Relaxed structures from a DFT study of SiH2Cl2 adsorbed on bare Al(111)

They can include metastable forms and reference structures, such as a clean host or a free molecule. Learned potentials proposed many of the starting structures, and made any amorphous part.

The free adsorbate (2 Cl, 2 H and 1 Si atoms), relaxed in r2SCAN+rVV10:
5
pbc="F F F"
Si 0.123 0.061 -0.03
H 1.296 -0.668 -0.541
H 0.377 1.502 0.133
Cl -0.381 -0.716 1.787
Cl -1.415 -0.18 -1.349

A slab (64 Al, 2 Cl, 2 H and 1 Si atoms), relaxed in r2SCAN+rVV10 with the first 32 atoms held:
69
Lattice="11.281 0 0 -5.6405 9.7697 0 0 0 28" pbc="T T F"
Al 0 1.628 5
Al 2.82 1.628 5
Al 5.641 1.628 5
Al 8.461 1.628 5
Al -1.41 4.071 5
Al 1.41 4.071 5
Al 4.23 4.071 5
Al 7.051 4.071 5
Al -2.82 6.513 5
Al 0 6.513 5
Al 2.82 6.513 5
Al 5.641 6.513 5
Al -4.23 8.956 5
Al -1.41 8.956 5
Al 1.41 8.956 5
Al 4.23 8.956 5
Al 1.41 0.814 7.303
Al 4.23 0.814 7.303
Al 7.051 0.814 7.303
Al 9.871 0.814 7.303
Al 0 3.257 7.303
Al 2.82 3.257 7.303
Al 5.641 3.257 7.303
Al 8.461 3.257 7.303
Al -1.41 5.699 7.303
Al 1.41 5.699 7.303
Al 4.23 5.699 7.303
Al 7.051 5.699 7.303
Al -2.82 8.141 7.303
Al 0 8.141 7.303
Al 2.82 8.141 7.303
Al 5.641 8.141 7.303
Al 2.804 0.011 9.629
Al 5.623 0.013 9.621
Al 8.449 0.009 9.619
Al 11.268 0.008 9.628
Al 1.399 2.449 9.623
Al 9.858 2.449 9.611
Al 4.215 2.453 9.629
Al 7.032 2.453 9.621
Al -0.013 4.894 9.605
Al 2.811 4.894 9.623
Al 5.624 4.895 9.629
Al 8.441 4.897 9.614
Al -1.429 7.342 9.616
Al 1.399 7.338 9.611
Al 4.219 7.337 9.627
Al 7.034 7.339 9.628
Al 8.44 1.642 11.937
Al -1.43 4.085 11.921
Al 1.389 4.086 11.935
Al -0.021 6.527 11.921
Al 1.39 8.97 11.936
Al -0.02 1.643 11.952
Al 2.8 1.644 11.967
Al 5.619 1.643 11.958
Al 4.208 4.084 11.967
Al 7.028 4.085 11.953
Al -2.842 6.528 11.952
Al 2.801 6.526 11.951
Al 5.62 6.526 11.966
Al -4.25 8.97 11.966
Al -1.431 8.971 11.956
Al 4.212 8.969 11.956
H 1.205 4.043 15.054
Cl -1.624 3.951 15.566
Cl 0.271 6.708 15.613
Si 0.239 4.695 15.96
H 0.535 4.465 17.384

A slab (64 Al, 2 Cl, 2 H and 1 Si atoms), relaxed in r2SCAN+rVV10 with the first 32 atoms held:
69
Lattice="11.281 0 0 -5.6405 9.7697 0 0 0 28" pbc="T T F"
Al 0 1.628 5
Al 2.82 1.628 5
Al 5.641 1.628 5
Al 8.461 1.628 5
Al -1.41 4.071 5
Al 1.41 4.071 5
Al 4.23 4.071 5
Al 7.051 4.071 5
Al -2.82 6.513 5
Al 0 6.513 5
Al 2.82 6.513 5
Al 5.641 6.513 5
Al -4.23 8.956 5
Al -1.41 8.956 5
Al 1.41 8.956 5
Al 4.23 8.956 5
Al 1.41 0.814 7.303
Al 4.23 0.814 7.303
Al 7.051 0.814 7.303
Al 9.871 0.814 7.303
Al 0 3.257 7.303
Al 2.82 3.257 7.303
Al 5.641 3.257 7.303
Al 8.461 3.257 7.303
Al -1.41 5.699 7.303
Al 1.41 5.699 7.303
Al 4.23 5.699 7.303
Al 7.051 5.699 7.303
Al -2.82 8.141 7.303
Al 0 8.141 7.303
Al 2.82 8.141 7.303
Al 5.641 8.141 7.303
Al 2.819 0.002 9.614
Al 8.456 0.001 9.61
Al 11.258 0.015 9.607
Al 4.24 2.434 9.62
Al 7.025 2.428 9.639
Al 9.859 2.449 9.613
Al 1.388 2.454 9.61
Al -2.819 4.902 9.627
Al -0.002 4.888 9.614
Al 2.802 4.892 9.608
Al 5.623 4.892 9.597
Al -4.229 7.327 9.603
Al 1.396 7.337 9.612
Al 4.212 7.337 9.606
Al 5.619 0.016 9.668
Al -1.427 7.349 9.658
Al -0.017 1.637 11.938
Al 2.79 1.648 11.886
Al 8.465 1.627 11.919
Al -1.408 4.066 11.929
Al 1.4 4.075 11.941
Al 4.213 4.09 11.899
Al 7.029 4.087 11.902
Al 0.016 6.499 11.915
Al 2.812 6.518 11.932
Al 5.613 6.521 11.9
Al 1.428 8.948 11.916
Al -4.271 8.97 11.877
Al 4.219 8.959 11.935
Al -2.848 6.497 12.094
Al -1.426 8.969 12.058
Al 5.642 1.658 12.284
Cl 5.565 1.558 14.503
Si -1.63 8.678 14.513
Cl -2.732 6.746 14.608
H -2.567 9.52 15.299
H -0.468 8.319 15.365

A slab (64 Al, 2 Cl, 2 H and 1 Si atoms), relaxed in rev-vdW-DF2 with the first 32 atoms held:
69
Lattice="11.4311 0 0 -5.7155 9.8996 0 0 0 28.3724" pbc="T T F"
Al 0 1.65 5.066
Al 2.857 1.65 5.066
Al 5.716 1.65 5.066
Al 8.573 1.65 5.066
Al -1.429 4.125 5.066
Al 1.429 4.125 5.066
Al 4.286 4.125 5.066
Al 7.145 4.125 5.066
Al -2.857 6.6 5.066
Al 0 6.6 5.066
Al 2.857 6.6 5.066
Al 5.716 6.6 5.066
Al -4.286 9.075 5.066
Al -1.429 9.075 5.066
Al 1.429 9.075 5.066
Al 4.286 9.075 5.066
Al 1.429 0.825 7.4
Al 4.286 0.825 7.4
Al 7.145 0.825 7.4
Al 10.002 0.825 7.4
Al 0 3.3 7.4
Al 2.858 3.3 7.4
Al 5.716 3.3 7.4
Al 8.573 3.3 7.4
Al -1.429 5.775 7.4
Al 1.429 5.775 7.4
Al 4.286 5.775 7.4
Al 7.145 5.775 7.4
Al -2.857 8.249 7.4
Al 0 8.249 7.4
Al 2.858 8.249 7.4
Al 5.716 8.249 7.4
Al 0.008 0.002 9.734
Al 5.72 0.004 9.721
Al 8.567 0.016 9.719
Al 1.446 2.467 9.728
Al 9.991 2.485 9.74
Al -2.848 4.949 9.745
Al 5.722 4.921 9.75
Al -0.002 4.951 9.726
Al -4.266 7.42 9.749
Al -1.418 7.42 9.734
Al 1.448 7.406 9.733
Al 4.271 7.409 9.735
Al 2.875 0.021 9.752
Al 4.256 2.495 9.8
Al 7.137 2.486 9.752
Al 2.899 4.966 9.805
Al 1.409 4.113 12.021
Al 4.304 9.094 12.037
Al 0.016 1.64 12.082
Al 5.745 1.651 12.079
Al 8.589 1.654 12.094
Al -1.425 4.116 12.104
Al 7.163 4.114 12.132
Al -2.839 6.578 12.105
Al 0.016 6.588 12.08
Al 5.733 6.58 12.06
Al -4.278 9.046 12.093
Al -1.389 9.044 12.056
Al 1.45 9.083 12.054
Al 2.857 1.568 12.33
Al 4.315 4.133 12.302
Al 2.872 6.654 12.327
Si 3.348 4.122 14.638
Cl 3.173 1.65 14.664
Cl 3.128 6.597 14.663
H 1.876 4.116 14.905
H 4.107 4.128 15.927

A slab (64 Al, 2 Cl, 2 H and 1 Si atoms), relaxed in vdW-DF2 with the first 32 atoms held:
69
Lattice="11.5698 0 0 -5.7849 10.0198 0 0 0 28.7168" pbc="T T F"
Al 0 1.67 5.128
Al 2.892 1.67 5.128
Al 5.785 1.67 5.128
Al 8.678 1.67 5.128
Al -1.446 4.175 5.128
Al 1.446 4.175 5.128
Al 4.338 4.175 5.128
Al 7.231 4.175 5.128
Al -2.892 6.68 5.128
Al 0 6.68 5.128
Al 2.892 6.68 5.128
Al 5.785 6.68 5.128
Al -4.338 9.185 5.128
Al -1.446 9.185 5.128
Al 1.446 9.185 5.128
Al 4.338 9.185 5.128
Al 1.446 0.835 7.49
Al 4.338 0.835 7.49
Al 7.231 0.835 7.49
Al 10.124 0.835 7.49
Al 0 3.34 7.49
Al 2.892 3.34 7.49
Al 5.785 3.34 7.49
Al 8.678 3.34 7.49
Al -1.446 5.845 7.49
Al 1.446 5.845 7.49
Al 4.338 5.845 7.49
Al 7.231 5.845 7.49
Al -2.892 8.349 7.49
Al 0 8.349 7.49
Al 2.892 8.349 7.49
Al 5.785 8.349 7.49
Al 2.93 5.025 9.839
Al 1.472 7.496 9.839
Al 0.015 10.013 9.835
Al -1.422 2.51 9.87
Al 1.478 2.499 9.881
Al 4.362 2.538 9.851
Al 7.255 2.499 9.851
Al -2.884 5.007 9.86
Al 0.026 5.012 9.873
Al 5.76 4.981 9.864
Al -1.429 7.505 9.854
Al 4.314 7.484 9.865
Al 7.236 7.49 9.877
Al -5.762 10.006 9.878
Al -2.867 9.994 9.872
Al 2.915 10.011 9.869
Al 2.962 1.644 12.231
Al 5.846 1.622 12.241
Al 7.233 4.141 12.225
Al 1.615 4.226 12.243
Al 0.083 6.662 12.236
Al -1.414 9.135 12.242
Al 1.493 9.145 12.231
Al 0.075 1.66 12.293
Al 8.744 1.658 12.256
Al -1.366 4.162 12.277
Al -2.88 6.625 12.267
Al 5.653 6.579 12.255
Al -4.323 9.112 12.297
Al 4.346 9.127 12.255
Al 4.405 4.077 13.018
Al 2.872 6.722 13.179
Cl 2.824 6.778 15.38
Si 4.663 3.656 15.481
Cl 5.749 1.785 15.636
H 5.503 4.618 16.238
H 3.419 3.411 16.254

The free adsorbate (2 Cl, 2 H and 1 Si atoms), relaxed in rev-vdW-DF2:
5
pbc="F F F"
Si 0.127 0.063 -0.03
H 1.304 -0.673 -0.545
H 0.379 1.513 0.133
Cl -0.385 -0.722 1.798
Cl -1.424 -0.182 -1.356

The free adsorbate (2 Cl, 2 H and 1 Si atoms), relaxed in vdW-DF2:
5
pbc="F F F"
Si 0.131 0.065 -0.032
H 1.3 -0.664 -0.541
H 0.382 1.504 0.13
Cl -0.381 -0.726 1.816
Cl -1.433 -0.179 -1.373

A slab (64 Al, 2 Cl, 2 H and 1 Si atoms), relaxed in rev-vdW-DF2 with the first 32 atoms held:
69
Lattice="11.4311 0 0 -5.7155 9.8996 0 0 0 28.3724" pbc="T T F"
Al 0 1.65 5.066
Al 2.857 1.65 5.066
Al 5.716 1.65 5.066
Al 8.573 1.65 5.066
Al -1.429 4.125 5.066
Al 1.429 4.125 5.066
Al 4.286 4.125 5.066
Al 7.145 4.125 5.066
Al -2.857 6.6 5.066
Al 0 6.6 5.066
Al 2.857 6.6 5.066
Al 5.716 6.6 5.066
Al -4.286 9.075 5.066
Al -1.429 9.075 5.066
Al 1.429 9.075 5.066
Al 4.286 9.075 5.066
Al 1.429 0.825 7.4
Al 4.286 0.825 7.4
Al 7.145 0.825 7.4
Al 10.002 0.825 7.4
Al 0 3.3 7.4
Al 2.858 3.3 7.4
Al 5.716 3.3 7.4
Al 8.573 3.3 7.4
Al -1.429 5.775 7.4
Al 1.429 5.775 7.4
Al 4.286 5.775 7.4
Al 7.145 5.775 7.4
Al -2.857 8.249 7.4
Al 0 8.249 7.4
Al 2.858 8.249 7.4
Al 5.716 8.249 7.4
Al 11.421 0.006 9.732
Al -1.428 2.474 9.745
Al 1.421 2.478 9.734
Al 4.316 2.46 9.733
Al 0.014 4.943 9.745
Al 2.854 4.948 9.731
Al 5.718 4.945 9.733
Al -4.27 7.409 9.722
Al 1.429 7.425 9.737
Al 4.282 7.425 9.729
Al -2.842 9.891 9.731
Al 2.868 9.892 9.742
Al 5.711 0.011 9.794
Al 7.135 2.451 9.769
Al -2.84 4.96 9.761
Al -1.431 7.436 9.788
Al 2.873 1.649 12.033
Al -4.288 9.064 12.025
Al 0.015 1.639 12.099
Al 8.6 1.63 12.097
Al -1.397 4.104 12.105
Al 1.454 4.109 12.101
Al 4.307 4.114 12.061
Al 7.153 4.119 12.091
Al 0.047 6.568 12.084
Al 2.885 6.581 12.091
Al 5.725 6.588 12.062
Al 1.475 9.052 12.084
Al 4.308 9.058 12.095
Al -1.407 9.074 12.209
Al -2.856 6.564 12.293
Al 5.753 1.665 12.468
Cl 5.622 1.48 14.703
Si -1.58 8.83 14.68
Cl -2.721 6.846 14.758
H -2.557 9.629 15.483
H -0.442 8.413 15.554

A slab (64 Al, 2 Cl, 2 H and 1 Si atoms), relaxed in vdW-DF2 with the first 32 atoms held:
69
Lattice="11.5698 0 0 -5.7849 10.0198 0 0 0 28.7168" pbc="T T F"
Al 0 1.67 5.128
Al 2.892 1.67 5.128
Al 5.785 1.67 5.128
Al 8.678 1.67 5.128
Al -1.446 4.175 5.128
Al 1.446 4.175 5.128
Al 4.338 4.175 5.128
Al 7.231 4.175 5.128
Al -2.892 6.68 5.128
Al 0 6.68 5.128
Al 2.892 6.68 5.128
Al 5.785 6.68 5.128
Al -4.338 9.185 5.128
Al -1.446 9.185 5.128
Al 1.446 9.185 5.128
Al 4.338 9.185 5.128
Al 1.446 0.835 7.49
Al 4.338 0.835 7.49
Al 7.231 0.835 7.49
Al 10.124 0.835 7.49
Al 0 3.34 7.49
Al 2.892 3.34 7.49
Al 5.785 3.34 7.49
Al 8.678 3.34 7.49
Al -1.446 5.845 7.49
Al 1.446 5.845 7.49
Al 4.338 5.845 7.49
Al 7.231 5.845 7.49
Al -2.892 8.349 7.49
Al 0 8.349 7.49
Al 2.892 8.349 7.49
Al 5.785 8.349 7.49
Al 5.772 0.009 9.845
Al 1.471 2.487 9.848
Al 0.007 0.004 9.861
Al -1.423 2.488 9.857
Al 4.376 2.481 9.873
Al 7.219 2.478 9.864
Al -2.868 5.002 9.851
Al 0.032 4.992 9.851
Al 2.897 4.993 9.86
Al 5.782 5.001 9.886
Al -4.333 7.519 9.866
Al -1.422 7.55 9.851
Al 1.461 7.511 9.872
Al 4.33 7.519 9.87
Al -2.844 10.004 9.868
Al 2.895 10.018 9.881
Al -1.359 4.127 12.241
Al -2.854 6.658 12.24
Al 0.04 6.658 12.232
Al 0.1 1.622 12.256
Al 3.125 1.559 12.283
Al 8.711 1.654 12.263
Al 1.53 4.104 12.256
Al 4.4 4.114 12.284
Al 7.273 4.155 12.252
Al 2.905 6.666 12.27
Al 5.795 6.676 12.283
Al -4.246 9.162 12.255
Al 1.381 9.244 12.261
Al 4.356 9.175 12.274
Al -1.375 9.115 13.05
Al 5.929 1.75 13.222
Cl 6 1.78 15.421
Si -1.584 8.662 15.511
Cl -2.662 6.783 15.646
H -0.331 8.409 16.265
H -2.418 9.607 16.295
